Relaxed point defects in Mg2C3 (C2/m)

Each is one defect in a periodic cell, named by the atoms that it adds and removes. Nearby atoms may have rearranged, and its site needn't be the most stable one. Unless it was free, the lattice is the bulk crystal's, which may come from another functional.

One interstitial C atom (C49Mg32, charge +4), relaxed in r2SCAN:
81
Lattice="-8.331 0 -4.8172 2.4316 0 -9.7239 1.2158 -9.3563 -4.862" pbc="T T T"
Mg -1.74 -7.005 -16.046
Mg -4.098 -4.861 -15.992
C -4.141 -7.097 -15.758
C -1.727 -9.351 -15.74
C -3.507 -7.076 -14.59
C -5.882 -4.677 -14.585
C -3.549 -2.123 -14.376
C 3.103 -8.605 -14.27
C 2.257 -7.541 -13.778
C -0.389 -4.729 -13.464
C -5.35 -0.022 -13.545
C -5.257 -9.323 -13.388
C -2.864 -7.038 -13.439
C -5.217 -4.655 -13.438
C -2.783 -2.314 -13.389
Mg -5.343 -6.945 -13.18
Mg -0.668 -7.063 -13.134
Mg -2.964 -4.737 -13.13
Mg -5.514 -2.431 -13.019
Mg -5.092 -9.047 -11.278
Mg 1.918 -7.117 -11.271
Mg -2.846 -6.981 -11.205
Mg -5.216 -4.653 -11.164
Mg -0.489 -4.736 -11.212
Mg 1.715 -2.436 -11.177
Mg -5.29 -0.054 -11.199
Mg -0.514 -0.115 -11.177
Mg -0.525 -9.337 -11.138
Mg -2.866 -2.362 -11.103
C -2.965 -9.333 -10.874
C -0.532 -7.019 -10.93
C -5.297 -6.906 -10.911
C -2.919 -4.664 -10.899
C 1.839 -4.713 -10.947
C -0.574 -2.376 -10.86
C -5.339 -2.357 -10.846
C -2.352 -9.337 -9.698
C 0.066 -7.007 -9.746
C -4.692 -6.949 -9.733
C -2.343 -4.678 -9.702
C 0.007 -2.407 -9.67
C -4.751 -2.348 -9.658
C -2.333 -0.019 -9.706
C 0.654 -6.999 -8.558
C -4.111 -6.98 -8.543
C -1.767 -4.692 -8.506
C -6.524 -4.643 -8.457
C 0.612 -2.45 -8.492
C -4.153 -2.336 -8.474
C -1.721 -0.023 -8.529
Mg -1.819 -6.994 -8.302
Mg -4.161 -0.018 -8.265
Mg 0.605 -9.302 -8.205
Mg -4.171 -9.241 -8.227
Mg -6.4 -6.919 -8.227
Mg 0.53 -4.703 -8.239
Mg -4.196 -4.62 -8.193
Mg -1.839 -2.376 -8.198
Mg -6.603 -2.239 -8.134
Mg 0.407 -0.308 -8.126
Mg 0.829 -6.924 -6.385
Mg -1.72 -4.619 -6.275
Mg -4.017 -2.293 -6.271
Mg 0.658 -2.411 -6.224
C -1.902 -7.042 -6.016
C 0.531 -4.701 -5.966
C -1.822 -2.317 -5.964
C 0.572 -0.033 -6.017
C 0.666 -9.335 -5.86
C -4.295 -4.627 -5.941
C -6.941 -1.816 -5.627
C -7.788 -0.752 -5.135
C -1.136 -7.234 -5.029
C 1.215 0 -4.863
C -3.558 -4.678 -4.84
C 1.196 -4.679 -4.819
C -1.178 -2.28 -4.814
C -2.958 -0.005 -3.664
C -0.544 -2.258 -3.647
Mg -0.586 -4.495 -3.412
Mg -2.945 -2.351 -3.358

One interstitial C atom (C49Mg32, charge -2), loosely relaxed in r2SCAN:
81
Lattice="-8.331 0 -4.8172 2.4316 0 -9.7239 1.2158 -9.3563 -4.862" pbc="T T T"
C -4.165 -7.036 -16.408
Mg -4.053 -9.262 -16.183
Mg -1.848 -7.033 -16.17
Mg -4.055 -4.803 -16.183
C -3.948 -7.035 -15.08
C -1.182 -9.35 -14.629
C -3.533 -2.442 -14.583
C -5.888 -9.346 -14.532
C -5.886 -4.716 -14.54
C -3.112 -7.049 -14.076
C 1.777 -7.04 -13.536
C -5.199 -0.149 -13.545
C -0.592 -9.344 -13.437
C -0.576 -4.729 -13.446
C -2.888 -2.432 -13.426
C -5.337 -4.684 -13.328
Mg 1.774 -9.338 -13.168
Mg -5.362 -2.378 -13.098
Mg -3.017 -9.259 -12.977
Mg -5.214 -7.029 -12.99
Mg -0.702 -7.031 -13.017
Mg -3.016 -4.796 -12.981
C -2.897 -7.024 -12.747
Mg 1.963 -7.034 -11.333
Mg -0.515 -9.335 -11.168
Mg -0.508 -4.721 -11.177
Mg 1.872 -2.385 -11.226
Mg -2.919 -2.331 -11.208
Mg -0.553 -0.035 -11.249
Mg -5.327 -4.677 -11.117
C -2.94 -0.028 -10.982
C 1.838 -9.337 -10.9
C 1.852 -4.721 -10.913
C -0.592 -2.398 -10.912
C -5.392 -2.274 -10.878
Mg -2.804 -7.028 -10.81
C -0.519 -7.02 -10.814
C -3.085 -4.562 -10.757
C -5.601 -7.027 -10.728
C 2.383 -0.105 -9.805
C -4.75 -7.033 -9.719
C 0.146 -7.027 -9.666
C -2.336 -4.604 -9.68
C 0.025 -2.352 -9.741
C -4.75 -2.266 -9.719
C -3.899 -7.037 -8.708
C -6.413 -4.578 -8.682
Mg -6.699 -7.026 -8.632
C -1.636 -4.661 -8.556
C -4.111 -2.286 -8.56
C 0.643 -2.307 -8.57
C 0.728 -7.032 -8.499
C -6.55 -0.023 -8.461
Mg -1.722 -7.033 -8.252
Mg -4.172 -4.68 -8.324
Mg -1.824 -2.324 -8.258
Mg 0.603 -4.671 -8.243
Mg -6.572 -2.333 -8.235
Mg 0.556 -7.035 -6.378
Mg -1.773 -4.674 -6.377
Mg 0.653 -2.324 -6.354
Mg -4.144 -2.374 -6.341
Mg -6.545 -0.028 -6.252
C -1.892 -7.029 -6.131
C -4.169 -4.685 -6.114
C 0.461 -4.658 -6.063
C -6.605 -2.422 -6.017
C -1.829 -2.309 -6.04
C -4.305 -0.13 -5.897
C -1.315 -7.034 -4.962
C -3.612 -4.719 -4.907
C 1.168 -4.608 -4.942
C -1.193 -2.356 -4.881
C -3.551 -0.1 -4.822
C -0.557 -2.401 -3.721
C -2.841 -0.051 -3.703
Mg -0.654 -4.729 -3.453
Mg -5.387 -0.032 -3.468
Mg -3.036 -2.383 -3.407
Mg -0.609 -0.033 -3.387
C -0.748 -0.048 -1.207

One interstitial C atom (C49Mg32, charge -4), loosely relaxed in r2SCAN:
81
Lattice="-8.331 0 -4.8172 2.4316 0 -9.7239 1.2158 -9.3563 -4.862" pbc="T T T"
C -4.089 -9.339 -18.971
Mg -4.214 -7.149 -17.791
C -4.199 -9.331 -17.559
Mg 0.984 -9.347 -16.016
Mg -1.653 -7.071 -15.998
Mg -4.069 -4.667 -16.011
Mg -3.963 -9.337 -15.619
C -1.691 -9.331 -15.626
C -4.242 -6.866 -15.554
C -3.549 -2.348 -14.565
C -1.044 -9.338 -14.471
C 1.281 -6.982 -14.502
C -3.492 -6.894 -14.476
C -1.131 -4.663 -14.535
C -5.011 -9.348 -13.537
C -5.268 -4.582 -13.355
C -0.543 -4.594 -13.351
C -2.969 -2.295 -13.368
C -0.478 -9.342 -13.29
C -2.798 -6.941 -13.347
C 1.801 -6.906 -13.283
Mg 1.927 -9.338 -13.053
Mg -5.323 -7.003 -13.112
Mg -2.876 -9.34 -13.048
Mg -0.559 -6.971 -13.031
Mg -2.98 -4.608 -13.048
Mg -5.432 -2.162 -12.929
Mg 1.948 -2.179 -11.276
Mg -5.407 -9.348 -11.151
Mg -0.607 -9.34 -11.157
Mg -2.928 -6.975 -11.163
Mg 1.84 -6.992 -11.091
Mg -5.295 -4.662 -11.149
Mg -0.508 -4.61 -11.143
Mg -2.877 -2.248 -11.127
C -3.006 -9.341 -10.916
C -5.292 -6.917 -10.924
C -0.693 -6.941 -10.846
C -2.969 -4.593 -10.84
C 1.779 -4.575 -10.849
C -0.532 -2.294 -10.822
C 1.53 -9.338 -10.667
C -5.456 -2.445 -10.697
C -2.438 -9.346 -9.736
C 2.425 -9.342 -9.694
C -4.76 -6.989 -9.711
C 0.01 -6.902 -9.722
C -2.349 -4.663 -9.673
C 2.421 -4.563 -9.693
C -7.116 -4.765 -9.65
C -4.704 -2.427 -9.62
C 0.064 -2.341 -9.633
C -1.788 -9.353 -8.582
Mg 0.481 -9.352 -8.586
C 0.764 -6.883 -8.646
C -4.164 -7.036 -8.522
C -6.475 -4.753 -8.493
C -1.729 -4.733 -8.506
C -4.003 -2.387 -8.494
C 0.596 -2.412 -8.421
Mg -6.535 -2.337 -8.252
Mg -4.463 -9.338 -8.191
Mg -1.817 -7.08 -8.217
Mg -4.19 -4.719 -8.202
Mg 0.597 -4.667 -8.194
Mg -1.768 -2.35 -8.179
C 0.716 -9.353 -6.648
Mg 0.735 -7.165 -6.415
Mg -1.713 -4.721 -6.298
Mg -4.14 -2.356 -6.31
Mg 0.628 -2.328 -6.232
C -6.503 -2.425 -6.059
C -1.73 -7.035 -5.975
C -4.15 -4.732 -5.994
C 0.573 -4.744 -5.988
C -1.9 -2.387 -5.996
C 0.614 -9.342 -5.233
C -1.205 -2.435 -4.868
C -0.455 -2.463 -3.79
Mg -0.626 -4.664 -3.333
Mg -3.046 -2.256 -3.345

One interstitial C atom (C49Mg32, charge +3, atomic moments summing to 0.5 μB), relaxed in r2SCAN:
81
Lattice="-8.331 0 -4.8172 2.4316 0 -9.7239 1.2158 -9.3563 -4.862" pbc="T T T"
C -4.114 -9.333 -18.427
Mg -4.066 -9.294 -16.08
Mg 0.705 -9.262 -16.022
Mg -1.662 -6.982 -16
Mg -4.004 -4.701 -16.035
C -1.739 -9.326 -15.756
C -4.117 -6.988 -15.722
C -1.132 -9.315 -14.582
C -3.545 -7.007 -14.526
C 1.214 -6.948 -14.538
C -5.907 -4.691 -14.498
C -0.519 -9.324 -13.404
C 1.824 -6.919 -13.361
C -0.553 -4.681 -13.366
C -2.887 -2.39 -13.401
C -2.961 -7.032 -13.332
C -5.302 -4.731 -13.317
Mg -2.948 -9.345 -13.12
Mg -0.635 -6.984 -13.059
Mg -5.19 -2.435 -13.102
Mg 1.632 -9.074 -13.018
Mg -5.394 -7.127 -12.97
Mg -2.979 -4.741 -13.046
Mg 2.022 -2.42 -11.205
Mg -2.945 -2.33 -11.18
Mg -2.818 -7.075 -11.114
Mg 1.882 -6.956 -11.102
Mg -0.501 -4.723 -11.134
Mg -5.317 -4.505 -11.129
C 1.797 -9.306 -10.885
C -5.352 -2.25 -10.901
C -0.606 -7.029 -10.825
C -3.082 -4.717 -10.8
C 1.766 -4.661 -10.832
C -0.689 -2.336 -10.843
C -5.714 -7.486 -10.525
C -6.577 -8.591 -10.008
C 0.077 -2.167 -9.835
C 0.04 -7.077 -9.675
C -2.341 -4.679 -9.703
C -4.722 -2.281 -9.73
C -4.76 -7.191 -9.571
C 1.894 -0.767 -9.398
C 1.031 -1.872 -8.88
C -3.993 -7.022 -8.562
C -6.449 -4.698 -8.573
C -1.601 -4.641 -8.606
C -4.076 -2.33 -8.58
C 0.669 -7.109 -8.505
C -6.479 -0.053 -8.521
Mg 0.634 -4.853 -8.276
Mg -4.182 -4.635 -8.271
Mg -6.565 -2.403 -8.303
Mg -1.864 -2.284 -8.291
Mg -1.738 -7.028 -8.225
Mg -6.705 -6.938 -8.2
Mg -1.703 -4.618 -6.359
Mg 0.711 -2.231 -6.436
Mg -6.315 -0.284 -6.387
Mg 0.508 -6.923 -6.303
Mg -4.048 -2.374 -6.346
Mg -1.735 -0.013 -6.285
C 0.62 -4.628 -6.089
C -1.722 -2.327 -6.073
C -1.796 -6.968 -6.004
C -4.13 -4.678 -6.039
C -6.507 -2.439 -6.044
C -4.164 -0.035 -6.002
C 1.225 -4.667 -4.908
C -5.897 -2.41 -4.867
C -1.138 -2.351 -4.88
C 1.216 -0.001 -4.863
C -3.557 -4.679 -4.84
C -3.551 -0.044 -4.823
C -0.565 -2.371 -3.683
C -2.943 -0.032 -3.65
Mg -0.678 -4.657 -3.371
Mg -3.02 -2.376 -3.405
Mg -5.388 -0.096 -3.383
Mg -0.616 -0.064 -3.326
C -0.568 -0.025 -0.979

One interstitial C atom (C49Mg32, charge +1, atomic moments summing to 0.5 μB), loosely relaxed in r2SCAN:
81
Lattice="-8.331 0 -4.8172 2.4316 0 -9.7239 1.2158 -9.3563 -4.862" pbc="T T T"
C -4.11 -9.327 -18.433
Mg -4.066 -9.302 -16.088
Mg 0.72 -9.325 -16.009
Mg -1.691 -7.005 -16.049
Mg -4.029 -4.701 -16.042
C -1.766 -9.331 -15.739
C -4.132 -6.994 -15.725
C -1.143 -9.319 -14.575
C -3.55 -7.012 -14.533
C 1.21 -6.963 -14.54
C -5.891 -4.707 -14.496
C -0.526 -9.317 -13.399
C 1.827 -6.927 -13.367
C -0.531 -4.674 -13.378
C -2.875 -2.37 -13.401
C -2.955 -7.031 -13.345
C -5.286 -4.742 -13.316
Mg -2.949 -9.351 -13.116
Mg -0.637 -6.977 -13.066
Mg -2.972 -4.727 -13.057
Mg -5.198 -2.432 -13.093
Mg 1.646 -9.107 -13.042
Mg -5.413 -7.126 -12.951
Mg -2.89 -2.317 -11.177
Mg -2.854 -7.062 -11.11
Mg 1.889 -6.963 -11.122
Mg -0.5 -4.66 -11.136
Mg -5.294 -4.589 -11.111
Mg 1.949 -2.392 -11.149
C 1.793 -9.301 -10.883
C -5.34 -2.275 -10.883
C -0.617 -7.01 -10.842
C -3.033 -4.684 -10.831
C 1.796 -4.674 -10.838
C -0.608 -2.318 -10.841
C -5.709 -7.426 -10.615
C -6.577 -8.575 -10.018
C 0.023 -7.052 -9.688
C -4.731 -6.999 -9.731
C -2.339 -4.677 -9.702
C 0.048 -2.355 -9.68
C -4.706 -2.307 -9.717
C 1.893 -0.785 -9.386
C 1.023 -1.935 -8.79
C -4.076 -7.04 -8.566
C -6.479 -4.684 -8.567
C -1.644 -4.669 -8.574
C -4.066 -2.349 -8.564
C 0.657 -7.084 -8.523
C -6.476 -0.058 -8.523
Mg -6.629 -6.967 -8.257
Mg 0.614 -4.772 -8.292
Mg -4.182 -4.701 -8.27
Mg -6.571 -2.396 -8.283
Mg -1.829 -2.296 -8.294
Mg -1.794 -7.039 -8.229
Mg 0.73 -2.234 -6.452
Mg -6.328 -0.251 -6.363
Mg 0.515 -6.927 -6.312
Mg -1.71 -4.63 -6.347
Mg -4.047 -2.382 -6.34
Mg -1.734 -0.007 -6.288
C 0.604 -4.617 -6.088
C -1.729 -2.327 -6.06
C -1.808 -6.988 -6.004
C -4.151 -4.685 -6.027
C -6.509 -2.431 -6.038
C -4.157 -0.041 -6.006
C 1.209 -4.652 -4.908
C -5.893 -2.395 -4.865
C -1.133 -2.346 -4.871
C 1.216 -0.001 -4.863
C -3.557 -4.679 -4.841
C -3.54 -0.04 -4.83
C -0.551 -2.365 -3.68
C -2.918 -0.028 -3.665
Mg -0.653 -4.657 -3.363
Mg -2.993 -2.354 -3.359
Mg -5.404 -0.031 -3.396
Mg -0.617 -0.057 -3.317
C -0.575 -0.033 -0.97

One interstitial C atom (C49Mg32, charge -1, atomic moments summing to 0.5 μB), loosely relaxed in r2SCAN:
81
Lattice="-8.331 0 -4.8172 2.4316 0 -9.7239 1.2158 -9.3563 -4.862" pbc="T T T"
C -4.193 -7.038 -16.377
Mg -4.065 -9.329 -16.161
Mg -1.822 -7.036 -16.154
Mg -4.068 -4.738 -16.16
C -3.982 -7.021 -15.074
C -1.181 -9.355 -14.619
C -3.535 -2.409 -14.584
C -5.89 -9.353 -14.547
C -5.887 -4.709 -14.546
C -3.077 -7.048 -14.087
C 1.779 -7.043 -13.526
C -5.218 -0.115 -13.515
C -0.583 -9.355 -13.435
C -0.57 -4.718 -13.44
C -2.888 -2.404 -13.429
C -5.309 -4.692 -13.348
Mg 1.773 -9.352 -13.173
Mg -5.364 -2.374 -13.102
Mg -3.002 -9.327 -13.002
Mg -5.238 -7.028 -13.009
Mg -0.656 -7.031 -13.028
Mg -3.004 -4.733 -13.003
C -2.87 -7.024 -12.782
Mg 1.915 -7.032 -11.32
Mg -0.514 -9.344 -11.171
Mg -0.51 -4.711 -11.175
Mg 1.867 -2.37 -11.222
Mg -2.919 -2.334 -11.201
Mg -0.549 -0.026 -11.241
Mg -5.321 -4.686 -11.119
C -2.972 -0.018 -10.957
C 1.832 -9.347 -10.909
C 1.844 -4.709 -10.913
C -0.605 -2.38 -10.908
C -5.393 -2.304 -10.874
Mg -2.805 -7.026 -10.813
C -0.518 -7.021 -10.821
C -3.065 -4.593 -10.788
C -5.584 -7.028 -10.744
C 2.385 -0.083 -9.793
C -4.75 -7.032 -9.72
C 0.136 -7.029 -9.669
C -2.338 -4.625 -9.693
C 0.024 -2.354 -9.743
C -4.747 -2.299 -9.717
C -3.916 -7.037 -8.696
Mg -6.696 -7.037 -8.63
C -1.646 -4.672 -8.564
C -6.435 -4.609 -8.649
C -4.104 -2.316 -8.56
C 0.653 -2.327 -8.578
C 0.722 -7.035 -8.502
C -6.523 -0.017 -8.49
Mg -4.18 -4.689 -8.318
Mg -1.819 -2.339 -8.264
Mg -1.73 -7.032 -8.248
Mg 0.599 -4.681 -8.245
Mg -6.573 -2.336 -8.242
Mg 0.564 -7.031 -6.377
Mg -1.767 -4.684 -6.373
Mg 0.652 -2.338 -6.357
Mg -4.142 -2.371 -6.334
Mg -6.535 -0.021 -6.262
C -1.887 -7.029 -6.124
C -4.194 -4.689 -6.09
C 0.473 -4.664 -6.056
C -6.611 -2.393 -6.017
C -1.83 -2.321 -6.041
C -4.281 -0.098 -5.928
C -1.304 -7.035 -4.956
C -3.611 -4.711 -4.895
C 1.168 -4.628 -4.928
C -1.192 -2.354 -4.881
C -3.551 -0.079 -4.833
C -0.553 -2.387 -3.722
C -2.855 -0.044 -3.706
Mg -0.655 -4.72 -3.451
Mg -5.394 -0.024 -3.461
Mg -3.034 -2.371 -3.406
Mg -0.615 -0.024 -3.389
C -0.738 -0.036 -1.198

One interstitial C atom (C49Mg32, charge -3, atomic moments summing to 0.4 μB), loosely relaxed in r2SCAN:
81
Lattice="-8.331 0 -4.8172 2.4316 0 -9.7239 1.2158 -9.3563 -4.862" pbc="T T T"
C -4.146 -9.342 -18.932
Mg -4.19 -7.123 -17.785
C -4.137 -9.333 -17.556
Mg 0.895 -9.346 -16.062
Mg -1.654 -7.049 -15.982
Mg -4.073 -4.653 -16.005
Mg -3.961 -9.338 -15.603
C -1.686 -9.331 -15.625
C -4.24 -6.871 -15.552
C -3.555 -2.322 -14.56
C -1.034 -9.338 -14.471
C 1.291 -7.006 -14.509
C -3.491 -6.904 -14.473
C -1.133 -4.664 -14.533
C -5.041 -9.347 -13.511
C -5.266 -4.591 -13.355
C -0.529 -4.607 -13.356
C -2.971 -2.293 -13.365
C -0.459 -9.343 -13.297
C -2.795 -6.956 -13.346
C 1.823 -6.95 -13.292
Mg -5.327 -6.998 -13.111
Mg -2.881 -9.342 -13.042
Mg 1.948 -9.339 -13.033
Mg -0.554 -6.978 -13.035
Mg -2.981 -4.619 -13.049
Mg -5.409 -2.194 -12.922
Mg 1.925 -2.205 -11.281
Mg -5.43 -9.344 -11.17
Mg -0.601 -9.341 -11.166
Mg -2.931 -6.981 -11.162
Mg 1.844 -6.99 -11.092
Mg -5.297 -4.675 -11.143
Mg -0.504 -4.62 -11.144
Mg -2.88 -2.27 -11.113
C -3.024 -9.341 -10.911
C -5.311 -6.957 -10.913
C -0.695 -6.953 -10.851
C 1.781 -4.581 -10.851
C -2.974 -4.607 -10.835
C -0.529 -2.29 -10.828
C 1.559 -9.337 -10.693
C -5.455 -2.443 -10.696
C -2.449 -9.346 -9.738
C 2.425 -9.342 -9.693
C -4.767 -7.01 -9.702
C 0.009 -6.91 -9.727
C -7.119 -4.758 -9.652
C -2.348 -4.664 -9.671
C 2.423 -4.571 -9.694
C -4.706 -2.419 -9.618
C 0.07 -2.318 -9.64
C -1.796 -9.354 -8.584
Mg 0.48 -9.348 -8.601
C 0.759 -6.887 -8.649
C -4.168 -7.039 -8.515
C -6.477 -4.748 -8.494
C -1.721 -4.722 -8.506
C -4.003 -2.375 -8.494
C 0.614 -2.371 -8.43
Mg -6.539 -2.339 -8.253
Mg -1.817 -7.061 -8.231
Mg -4.192 -4.708 -8.198
Mg 0.601 -4.654 -8.203
Mg -1.767 -2.345 -8.179
Mg -4.37 -9.338 -8.144
C 0.656 -9.352 -6.648
Mg 0.713 -7.136 -6.423
Mg -1.716 -4.708 -6.293
Mg -4.141 -2.349 -6.31
Mg 0.631 -2.331 -6.232
C -6.52 -2.378 -6.052
C -1.725 -7.034 -5.98
C -4.168 -4.721 -5.986
C 0.57 -4.738 -5.991
C -1.901 -2.372 -5.995
C 0.665 -9.34 -5.269
C -1.204 -2.424 -4.868
C -0.455 -2.458 -3.79
Mg -3.04 -2.277 -3.36
Mg -0.623 -4.677 -3.34

Mg in place of one C atom (C47Mg33, charge +2), loosely relaxed in r2SCAN:
80
Lattice="-8.331 0 -4.8172 2.4316 0 -9.7239 1.2158 -9.3563 -4.862" pbc="T T T"
Mg 0.471 -9.346 -16.091
Mg -1.661 -6.978 -15.998
Mg -4.034 -4.652 -15.974
C -4.115 -7.001 -15.693
C -3.462 -7.01 -14.54
C -5.868 -4.762 -14.525
C -3.538 -2.292 -14.485
Mg -5.482 -0.357 -14.011
C -2.821 -7.023 -13.384
C 1.986 -7.031 -13.42
C -5.221 -4.827 -13.364
C -0.471 -4.664 -13.37
C -2.897 -2.344 -13.333
Mg 1.579 -9.291 -13.136
Mg -5.318 -7.056 -13.108
Mg -0.579 -6.995 -13.082
Mg -2.916 -4.736 -13.049
Mg -5.266 -2.756 -12.907
Mg -5.116 -9.325 -11.379
Mg 1.917 -7.039 -11.184
Mg 1.911 -2.458 -11.197
Mg -2.854 -7.027 -11.146
Mg -5.246 -4.796 -11.062
Mg -0.477 -4.709 -11.135
Mg -2.88 -2.368 -11.119
Mg -5.215 -0.01 -11.062
C 1.721 -9.351 -10.886
C -0.581 -7.016 -10.859
C 1.819 -4.712 -10.861
C -5.365 -7.087 -10.815
C -2.956 -4.699 -10.815
C -5.336 -2.39 -10.802
C -0.564 -2.345 -10.797
C -2.947 -0.002 -10.845
C -7.07 -0.007 -9.753
C -4.707 -7.054 -9.658
C 0.062 -7.017 -9.703
C -2.297 -4.681 -9.665
C -7.089 -4.638 -9.661
C -4.684 -2.38 -9.65
C 0.148 -2.325 -9.691
C -2.36 -0.006 -9.662
C -6.309 -0.022 -8.674
C 0.937 -2.243 -8.609
C -4.068 -7.017 -8.503
C 0.705 -7.031 -8.543
C -1.635 -4.663 -8.52
C -6.444 -4.635 -8.499
C -4.047 -2.365 -8.495
C -1.788 -0.016 -8.48
Mg -4.061 -9.323 -8.189
Mg -1.752 -6.989 -8.224
Mg -6.528 -6.853 -8.154
Mg -4.143 -4.659 -8.199
Mg 0.628 -4.699 -8.244
Mg -1.799 -2.358 -8.238
Mg -6.545 -2.343 -8.233
Mg -4.119 -0.01 -8.241
C 0.955 -9.318 -6.377
Mg 0.701 -6.94 -6.32
Mg -1.678 -4.655 -6.292
Mg -4.07 -2.341 -6.279
Mg 0.721 -2.305 -6.341
Mg -1.763 -0.001 -6.311
C -1.8 -6.989 -5.973
C -4.179 -4.641 -5.968
C 0.614 -4.649 -6.009
C -1.771 -2.339 -6.011
C -4.165 -0.011 -6.024
C -6.645 -2.227 -5.909
C -0.02 -9.294 -5.601
C -3.556 -0.018 -4.857
C -1.143 -6.976 -4.831
C -3.538 -4.645 -4.809
C -1.143 -2.358 -4.847
C -0.519 -2.36 -3.677
C -2.927 -0.02 -3.688
Mg -0.611 -0.009 -3.648
Mg -0.599 -4.703 -3.386
Mg -2.976 -2.356 -3.346

Mg in place of one C atom (C47Mg33, charge +4), loosely relaxed in r2SCAN:
80
Lattice="-8.331 0 -4.8172 2.4316 0 -9.7239 1.2158 -9.3563 -4.862" pbc="T T T"
Mg 0.692 -9.319 -16.038
Mg -1.657 -6.998 -16.01
Mg -4.022 -4.721 -16.048
C -4.124 -7.081 -15.776
C -3.474 -7.093 -14.614
C -5.854 -4.806 -14.554
Mg -5.444 -0.908 -13.802
C -2.808 -7.109 -13.466
C 1.786 -6.937 -13.378
C -5.159 -4.934 -13.427
C -0.621 -4.546 -13.344
C -3.527 -1.897 -13.331
Mg -5.322 -7.119 -13.123
Mg -0.593 -7.008 -13.062
Mg -2.946 -4.892 -13.075
Mg 1.634 -9.196 -13.042
Mg -5.357 -3.011 -12.714
Mg -5.11 -9.341 -11.296
Mg -2.862 -7.085 -11.191
Mg 1.881 -7.004 -11.154
Mg 1.931 -2.554 -11.245
Mg -2.964 -2.278 -11.159
Mg -0.526 -4.697 -11.142
Mg -5.23 -4.92 -10.954
C 1.751 -9.313 -10.881
C -5.24 -7.095 -10.909
C 1.779 -4.729 -10.858
C -2.982 -4.629 -10.881
C -0.647 -7.024 -10.845
C -0.489 -2.262 -10.784
Mg -5.213 -0.025 -10.794
C -2.906 -0.006 -10.833
C -5.446 -2.346 -10.719
C 2.402 -9.343 -9.737
C -4.673 -7.096 -9.715
C 0.029 -7.055 -9.709
C -2.328 -4.644 -9.73
C 0.253 -2.181 -9.708
C -2.295 -0.001 -9.666
C -4.7 -2.358 -9.625
C 0.695 -7.069 -8.564
C -6.436 -4.699 -8.586
C -1.63 -4.655 -8.602
C 1.082 -2.115 -8.64
C -6.4 -0.026 -8.596
C -4.123 -7.088 -8.512
C -3.99 -2.363 -8.523
C -1.703 -0.018 -8.492
Mg -1.77 -7.006 -8.282
Mg -6.612 -6.935 -8.277
Mg 0.604 -4.756 -8.329
Mg -6.582 -2.362 -8.343
Mg -1.777 -2.341 -8.296
Mg -4.149 -4.67 -8.22
Mg -4.06 -0.056 -8.201
Mg -3.916 -9.257 -8.123
Mg 0.65 -6.835 -6.402
Mg -1.696 -4.646 -6.375
Mg 0.68 -2.267 -6.366
Mg -4.053 -2.37 -6.342
Mg -1.731 -0.02 -6.293
C -1.751 -7.02 -6.055
C 0.612 -4.636 -6.091
C -1.725 -2.359 -6.066
C -6.594 -2.314 -6.135
C 0.61 -9.182 -6.037
C -4.186 -4.65 -6.017
C -4.14 -0.079 -6.023
C 1.128 -8.573 -5.041
C 1.213 -4.667 -4.91
C -1.135 -2.378 -4.89
C -6.199 -2.163 -4.898
C -3.533 -0.107 -4.857
C -1.225 -6.951 -4.846
C -3.607 -4.574 -4.826
C -0.545 -2.38 -3.694
C -2.921 -0.098 -3.677
Mg -0.66 -4.695 -3.407
Mg -0.636 -0.031 -3.449
Mg -2.822 -2.329 -3.308

Mg in place of one C atom (C47Mg33, charge -2), loosely relaxed in r2SCAN:
80
Lattice="-8.331 0 -4.8172 2.4316 0 -9.7239 1.2158 -9.3563 -4.862" pbc="T T T"
Mg -4.178 -7.225 -17.822
Mg -1.635 -7.045 -16.003
Mg -4.064 -4.683 -16.042
Mg -3.942 -9.342 -15.692
C -1.641 -9.353 -15.635
C -4.245 -6.898 -15.583
C -5.902 -9.353 -14.516
C -1.001 -9.355 -14.475
C 1.237 -7.006 -14.543
C -3.491 -6.931 -14.51
C -5.897 -4.585 -14.54
C -2.799 -6.975 -13.378
C -0.496 -4.653 -13.407
C -5.276 -4.617 -13.372
C -2.918 -2.371 -13.387
C 1.787 -7.011 -13.332
Mg -2.866 -9.353 -13.078
Mg -5.304 -6.975 -13.143
Mg -2.967 -4.66 -13.083
Mg -0.579 -6.996 -13.047
Mg -5.274 -2.279 -12.821
C -5.281 -0.011 -12.826
Mg 1.773 -9.231 -12.719
Mg -5.411 -9.33 -11.379
Mg -0.333 -0.005 -11.311
Mg -2.924 -7.001 -11.182
Mg -0.506 -4.647 -11.177
Mg 1.842 -6.916 -11.066
Mg -5.295 -4.723 -11.133
Mg -2.825 -2.312 -11.123
C -5.295 -6.996 -10.9
C -0.706 -6.967 -10.856
C -2.975 -4.632 -10.854
C 1.799 -4.594 -10.89
C -0.575 -2.353 -10.901
C -5.464 -2.47 -10.686
C 1.502 -9.345 -10.633
C -4.714 -7.003 -9.709
C 0.01 -6.925 -9.74
C -2.33 -4.661 -9.7
C 0.054 -2.318 -9.736
C -4.688 -2.437 -9.63
Mg 2.177 -0.477 -9.642
C 0.783 -6.901 -8.679
C -6.214 -0.006 -8.702
Mg 0.465 -9.348 -8.58
C 0.688 -2.246 -8.564
C -4.092 -7.014 -8.538
C -6.471 -4.781 -8.534
C -1.674 -4.687 -8.549
C -3.991 -2.388 -8.508
C -1.69 0.001 -8.411
Mg -1.824 -7.031 -8.277
Mg -6.513 -2.383 -8.313
Mg -4.178 -4.722 -8.229
Mg 0.62 -4.661 -8.242
Mg -1.771 -2.338 -8.216
Mg -4.377 -9.353 -8.14
Mg 0.706 -7.223 -6.452
Mg -1.709 -4.706 -6.33
Mg -4.137 -2.363 -6.334
Mg -1.883 -0.004 -6.262
Mg 0.646 -2.368 -6.243
C -4.285 0.001 -6.079
C -1.768 -7.007 -6.013
C -4.192 -4.714 -6.006
C 0.578 -4.739 -6.034
C -6.524 -2.364 -6.044
C -1.917 -2.379 -6.034
C 1.216 -4.777 -4.874
C -5.948 -2.375 -4.852
C -1.199 -2.447 -4.924
C -3.713 -0.005 -4.903
C -3.559 -4.686 -4.845
C -0.411 -2.505 -3.882
C -3.017 -0.014 -3.775
Mg -0.611 -4.736 -3.413
Mg -3.078 -2.322 -3.443
Mg -0.529 -2.31 -1.759
C -0.597 -0.037 -1.732
